Relaxed surfaces of ScAl3N4 (Cm)

Miller indices refer to the conventional cell with roughly a = 11.6 Å, b = 3.2 Å, c = 5.6 Å, beta = 118.8°. A slab's termination, or an adsorbate's site, needn't be the most stable one. Unless it was free, the lattice is the bulk crystal's, which may come from another functional.

A (010) slab (21 Al, 28 N and 7 Sc atoms), relaxed in r2SCAN:
56
Lattice="5.5965 0 0 0.0008 10.1199 0 0 0 24.5155" pbc="T T F"
Sc 0.066 0.033 7.236
N 3.82 5.749 7.31
N 3.743 0.56 7.547
N 5.509 3.109 7.607
N 5.585 8.228 7.613
Al 5.361 4.911 7.68
Al 3.96 7.492 7.734
Al 3.891 2.324 7.828
N 1.046 0.621 8.931
Sc 2.743 5.095 8.913
Al 2.786 10.053 9.017
Al 0.943 2.487 9.055
N 2.764 3.016 9.11
N 0.767 5.637 9.059
Al 0.904 7.551 9.064
N 2.771 8.092 9.076
Sc 5.574 0.005 10.578
N 3.785 5.664 10.6
N 3.566 0.523 10.669
Al 3.664 2.429 10.706
N 5.542 3.016 10.672
Al 5.526 4.993 10.664
Al 3.738 7.547 10.684
N 5.585 8.045 10.681
N 0.982 0.592 12.258
Al 0.907 2.47 12.258
N 2.753 2.989 12.258
Sc 2.762 5.07 12.258
N 0.761 5.582 12.258
Al 0.871 7.497 12.258
N 2.749 8.07 12.258
Al 2.729 10.046 12.258
N 3.566 0.523 13.847
Al 3.664 2.429 13.809
N 5.542 3.016 13.844
Al 3.738 7.547 13.832
N 5.585 8.045 13.835
Sc 5.574 0.005 13.937
Al 5.526 4.993 13.851
N 3.785 5.664 13.916
N 2.764 3.016 15.405
N 2.771 8.092 15.44
Al 0.943 2.487 15.46
N 0.767 5.637 15.456
Al 0.904 7.551 15.452
Al 2.786 10.053 15.498
N 1.046 0.621 15.584
Sc 2.743 5.095 15.603
Al 3.891 2.324 16.687
Al 5.361 4.911 16.835
Al 3.96 7.492 16.781
N 5.509 3.109 16.909
N 5.585 8.228 16.902
N 3.743 0.56 16.969
N 3.82 5.749 17.206
Sc 0.066 0.033 17.279
